Relaxed structures: P-3m1 CaMg2Sb2(0001) on Pnnm CaCl2(110)

4 cells of CaMg2Sb2(0001) on 2 of CaCl2(110), with [1-100] along [001]; the film is strained by +2.8% and −3.6% in the plane and +0.5% along its normal. The learned potential PET-MAD placed the film on the substrate, for up to three pairs of terminations. DFT then relaxed up to 6 Å on each side of the interface, with the rest of the substrate held and the rest of the film rigid, and the same atoms of each slab alone.

The interface (32 Ca, 40 Cl, 24 Mg and 24 Sb atoms), relaxed in r2SCAN+rVV10:
120
Lattice="8.2848 0 0 0 8.9644 0 0 0 57.6" pbc="T T F"
Cl 4.141 4.214 7.175
Cl 8.283 4.214 7.175
Cl 2.07 0.99 8.313
Cl 6.213 0.99 8.313
Ca 2.069 3.805 8.791
Ca 6.212 3.805 8.791
Ca 4.14 8.3 8.973
Ca 8.283 8.3 8.973
Cl 2.072 6.577 9.267
Cl 6.214 6.577 9.267
Cl 4.141 3.454 10.644
Cl 8.284 3.454 10.644
Cl 0 8.745 11.597
Cl 4.142 8.745 11.597
Cl 2.071 5.679 13.067
Cl 6.214 5.679 13.067
Ca 0 3.914 13.347
Ca 4.142 3.914 13.347
Ca 2.071 8.396 13.347
Ca 6.214 8.396 13.347
Cl 2.071 2.15 13.627
Cl 6.214 2.15 13.627
Cl 0 8.192 15.122
Cl 4.142 8.192 15.122
Cl 0 4.308 16.05
Cl 4.142 4.308 16.05
Cl 2.071 1.386 17.546
Cl 6.214 1.386 17.546
Ca 2.071 4.104 17.825
Ca 6.214 4.104 17.825
Ca 0 8.586 17.825
Ca 4.142 8.586 17.825
Cl 2.071 6.821 18.105
Cl 6.214 6.821 18.105
Cl 0 3.899 19.6
Cl 4.142 3.899 19.6
Cl 0 0.015 20.528
Cl 4.142 0.015 20.528
Cl 2.071 6.058 22.024
Cl 6.214 6.058 22.024
Ca 0 4.293 22.303
Ca 4.142 4.293 22.303
Ca 2.071 8.775 22.303
Ca 6.214 8.775 22.303
Cl 2.071 2.528 22.583
Cl 6.214 2.528 22.583
Cl 4.144 8.425 24.146
Cl 8.256 8.82 24.183
Cl 4.332 4.65 24.892
Cl 0.096 4.753 24.916
Ca 2.223 4.038 26.427
Cl 2.359 1.309 26.484
Ca 6.366 4.424 26.709
Cl 6.459 7.144 26.876
Ca 8.148 0.339 27.132
Ca 3.97 8.118 27.087
Cl 5.614 1.531 27.325
Cl 1.482 6.964 27.367
Cl 0.169 3.203 27.885
Cl 4.149 5.022 28.034
Mg 5.285 1.048 29.97
Mg 1.145 7.271 29.959
Mg 1.022 2.996 30.3
Mg 5.1 5.292 30.348
Sb 7.972 0.605 30.639
Sb 3.826 7.72 30.667
Sb 7.848 5.248 30.976
Sb 3.722 3.017 31.091
Ca 2.406 0.727 32.782
Ca 6.533 2.988 32.811
Ca 2.365 5.292 32.815
Ca 6.556 7.547 32.751
Sb 1.007 3.007 34.64
Sb 5.152 5.269 34.634
Sb 5.162 0.766 34.656
Sb 1.012 7.503 34.651
Mg 7.861 0.774 35.579
Mg 3.718 3.015 35.579
Mg 7.861 5.256 35.579
Mg 3.718 7.498 35.579
Mg 5.175 0.772 37.549
Mg 1.032 3.013 37.549
Mg 5.175 5.254 37.549
Mg 1.032 7.495 37.549
Sb 7.885 0.773 38.486
Sb 3.742 3.015 38.486
Sb 7.885 5.256 38.486
Sb 3.742 7.497 38.486
Ca 2.375 0.774 40.353
Ca 6.517 3.015 40.353
Ca 2.375 5.256 40.353
Ca 6.517 7.497 40.353
Sb 5.15 0.775 42.217
Sb 1.008 3.016 42.217
Sb 5.15 5.257 42.217
Sb 1.008 7.498 42.217
Mg 7.861 0.774 43.153
Mg 3.718 3.015 43.153
Mg 7.861 5.256 43.153
Mg 3.718 7.498 43.153
Mg 5.175 0.772 45.123
Mg 1.032 3.013 45.123
Mg 5.175 5.254 45.123
Mg 1.032 7.495 45.123
Sb 7.885 0.773 46.06
Sb 3.742 3.015 46.06
Sb 7.885 5.256 46.06
Sb 3.742 7.497 46.06
Ca 2.362 0.774 47.898
Ca 6.505 3.015 47.898
Ca 2.362 5.256 47.898
Ca 6.505 7.498 47.898
Sb 5.153 0.776 49.865
Sb 1.011 3.017 49.865
Sb 5.153 5.258 49.865
Sb 1.011 7.499 49.865
Mg 7.856 0.777 50.475
Mg 3.713 3.018 50.475
Mg 7.856 5.259 50.475
Mg 3.713 7.5 50.475

The strained slab of P-3m1 CaMg2Sb2(0001) alone (12 Ca, 24 Mg and 24 Sb atoms), relaxed in r2SCAN+rVV10:
60
Lattice="8.2848 0 0 0 8.9644 0 0 0 33.6" pbc="T T F"
Mg 5.182 0.756 6.677
Mg 1.041 2.997 6.676
Mg 5.182 5.237 6.68
Mg 1.041 7.479 6.678
Sb 7.888 0.755 7.282
Sb 3.745 2.996 7.285
Sb 7.889 5.237 7.287
Sb 3.746 7.478 7.283
Ca 2.425 0.751 9.254
Ca 6.567 2.992 9.256
Ca 2.421 5.234 9.255
Ca 6.565 7.475 9.256
Sb 5.175 0.754 11.095
Sb 1.032 2.995 11.095
Sb 5.174 5.236 11.095
Sb 1.032 7.478 11.095
Mg 7.88 0.756 12.028
Mg 3.737 2.997 12.028
Mg 7.88 5.238 12.028
Mg 3.737 7.479 12.028
Mg 5.194 0.754 13.997
Mg 1.052 2.995 13.997
Mg 5.194 5.236 13.997
Mg 1.052 7.477 13.997
Sb 7.904 0.755 14.935
Sb 3.762 2.996 14.935
Sb 7.904 5.237 14.935
Sb 3.762 7.478 14.935
Ca 2.394 0.755 16.801
Ca 6.537 2.997 16.801
Ca 2.394 5.238 16.801
Ca 6.537 7.479 16.801
Sb 5.17 0.756 18.665
Sb 1.027 2.998 18.665
Sb 5.17 5.239 18.665
Sb 1.027 7.48 18.665
Mg 7.88 0.756 19.601
Mg 3.737 2.997 19.601
Mg 7.88 5.238 19.601
Mg 3.737 7.479 19.601
Mg 5.194 0.754 21.571
Mg 1.052 2.995 21.571
Mg 5.194 5.236 21.571
Mg 1.052 7.477 21.571
Sb 7.904 0.755 22.508
Sb 3.762 2.996 22.508
Sb 7.904 5.237 22.508
Sb 3.762 7.478 22.508
Ca 2.381 0.756 24.346
Ca 6.524 2.997 24.346
Ca 2.381 5.238 24.346
Ca 6.524 7.479 24.346
Sb 5.172 0.757 26.313
Sb 1.03 2.998 26.313
Sb 5.172 5.239 26.313
Sb 1.03 7.481 26.313
Mg 7.875 0.759 26.924
Mg 3.732 3 26.924
Mg 7.875 5.241 26.924
Mg 3.732 7.482 26.924
